Relaxed surfaces of K3TaSe4 (I-43m)

Miller indices refer to the conventional cell with roughly a = 7.9 Å. A slab's termination, or an adsorbate's site, needn't be the most stable one. Unless it was free, the lattice is the bulk crystal's, which may come from another functional.

A (110) slab (9 K, 12 Se and 3 Ta atoms), relaxed in r2SCAN+rVV10:
24
Lattice="6.8811 0 0 -2.2937 6.4876 0 0 0 32.4152" pbc="T T F"
K 4.322 1.081 8.114
Se 1.253 2.159 8.592
Se 4.556 3.186 10.421
Ta 2.161 3.274 10.516
Se 1.512 5.594 10.607
K -2.014 6.315 10.711
Se 1.467 2.18 12.558
K 4.674 1.744 13.298
K 0.181 4.964 13.504
Se 3.88 5.45 14.233
Ta 0.067 0.113 16.208
Se 2.475 0.143 16.208
Se -0.754 2.377 16.208
K 2.409 3.327 16.208
Se 3.88 5.45 18.182
K 0.181 4.964 18.912
K 4.674 1.744 19.118
Se 1.467 2.18 19.857
K -2.014 6.315 21.705
Se 1.512 5.594 21.808
Ta 2.161 3.274 21.899
Se 4.556 3.186 21.994
Se 1.253 2.159 23.823
K 4.322 1.081 24.301

A (510) slab (21 K, 28 Se and 7 Ta atoms), relaxed in r2SCAN+rVV10 with the first 22 atoms held:
56
Lattice="7.9456 0 0 -3.9728 20.2574 0 0 0 28.1841" pbc="T T F"
Se 1.391 12.387 12.067
K 0 1.558 12.534
Ta 3.973 1.558 12.534
Se 2.581 8.258 12.455
Se -1.391 15.116 12.613
Se 5.364 10.987 13.001
K 0 5.454 13.313
K 3.973 5.454 13.313
Se 1.391 20.178 13.625
Se 2.581 16.049 14.013
K 0 9.35 14.092
Ta 3.973 9.35 14.092
Se 2.581 2.65 14.171
Se -2.581 18.778 14.559
K 0 13.245 14.871
K 3.973 13.245 14.871
Se 5.364 7.712 15.184
Se 6.554 3.583 15.571
Se 2.581 10.441 15.729
K 0 17.141 15.65
Ta 3.973 17.141 15.65
Se 1.391 6.312 16.117
Se 6.047 5.023 7.874
Se 0.833 7.893 8.222
K 3.559 3.021 8.859
K 7.44 2.338 8.995
Ta -0.379 6.193 9.346
Se -1.475 12.921 9.405
K 3.57 6.73 9.544
Se 1.394 15.66 9.901
Se 1.206 4.61 10.333
K 3.662 10.568 10.363
K -0.272 10.073 10.498
Se 2.585 0.487 10.813
Ta -0.015 14.022 10.948
Se 6.314 7.228 11.108
K 3.944 14.061 11.211
Se 5.398 3.161 11.431
K 4.192 17.679 11.813
K 0.112 17.826 11.962
K 0.154 0.766 16.443
K 4.307 1.31 16.588
Se -2.566 15.539 16.664
Se -1.484 11.34 16.875
Ta 0.205 4.536 17.195
Se 2.626 18.264 17.298
K 4.172 5.427 17.476
Se 1.35 14.029 17.642
Se 1.834 2.96 18.004
K -0.176 8.547 18.04
Ta -0.302 12.53 18.648
K 3.702 11.663 18.696
Se -0.966 5.439 19.027
K 3.534 15.684 19.377
Se 0.822 10.921 19.98
Se -1.913 13.66 19.981

A (510) slab (33 K, 44 Se and 11 Ta atoms), relaxed in r2SCAN+rVV10 with the first 22 atoms held:
88
Lattice="7.9456 0 0 -3.9728 20.2574 0 0 0 34.4171" pbc="T T F"
Se 5.364 7.712 15.184
Se 6.554 3.583 15.571
Se 2.581 10.441 15.729
K 0 17.141 15.65
Ta 3.973 17.141 15.65
Se 1.391 6.312 16.117
K 0 0.779 16.429
K 3.973 0.779 16.429
Se -2.581 15.504 16.742
Se -1.391 11.375 17.13
Ta 0 4.675 17.209
K 3.973 4.675 17.209
Se 2.581 18.232 17.288
Se 1.391 14.103 17.675
K 0 8.57 17.988
K 3.973 8.57 17.988
Se 1.391 3.038 18.3
Se -1.391 19.166 18.688
Se 6.554 5.766 18.846
Ta 0 12.466 18.767
K 3.973 12.466 18.767
Se 5.364 1.637 19.234
Se 5.665 4.815 7.92
Se 0.555 7.596 8.199
K 2.949 2.97 8.668
K 6.98 2.091 9.214
Ta -0.775 6.018 9.373
Se -1.842 12.892 9.467
K 3.177 6.445 9.734
Se 1.006 15.682 9.997
K -0.496 9.949 10.347
K 3.528 10.499 10.282
Se 0.706 4.456 10.521
Se 1.78 0.51 10.744
Se 5.931 7.208 11.048
Ta -0.298 13.921 10.985
Se 4.73 3.115 11.277
K 3.657 14.194 11.322
K -0.792 17.778 11.76
Se 1.184 12.22 11.891
K 3.249 18.111 11.903
Ta 3.401 1.428 12.343
Se 2.342 8.212 12.497
Se -1.549 14.887 12.799
K 7.421 1.982 12.894
Se 5.207 10.883 12.92
Se 0.983 20.056 13.195
K -0.193 5.899 13.413
K 3.818 5.356 13.556
Ta 3.867 9.267 14.084
Se 2.564 15.922 14.083
Se 2.343 2.513 14.172
K -0.122 9.626 14.334
Se -2.688 18.774 14.397
K 0.269 13.261 14.906
K 4.223 13.148 15.052
K -0.122 16.327 19.725
K 3.877 16.47 19.677
Se 1.413 10.846 19.836
Se 2.713 6.69 20.24
Ta 0.101 20.174 20.334
Se -1.39 13.491 20.394
K 0.093 0.24 20.512
Se 5.659 9.378 20.604
K 0.184 4.151 21.181
Se 1.603 18.545 21.26
K 4.101 3.781 21.477
Ta 4.219 7.833 21.773
Se 2.875 14.426 22.009
Se 2.794 0.9 22.082
Se -2.285 17.241 22.208
K 0.334 7.781 22.254
K 4.599 11.717 22.617
Se 5.611 6.225 22.825
K 0.605 12.268 22.758
Se 6.735 2.05 23.147
Se 3.016 9.034 23.482
Ta 4.536 15.514 23.459
K 0.545 16.429 23.759
Se 1.67 4.7 23.95
K -3.665 19.523 24.214
Se -1.765 13.976 24.298
Ta -0.026 3.226 24.929
K 3.993 2.278 25.086
Se 3.422 16.531 25.27
K 3.879 6.457 25.565
Se 6.313 4.388 26.236
Se 1.056 1.615 26.288
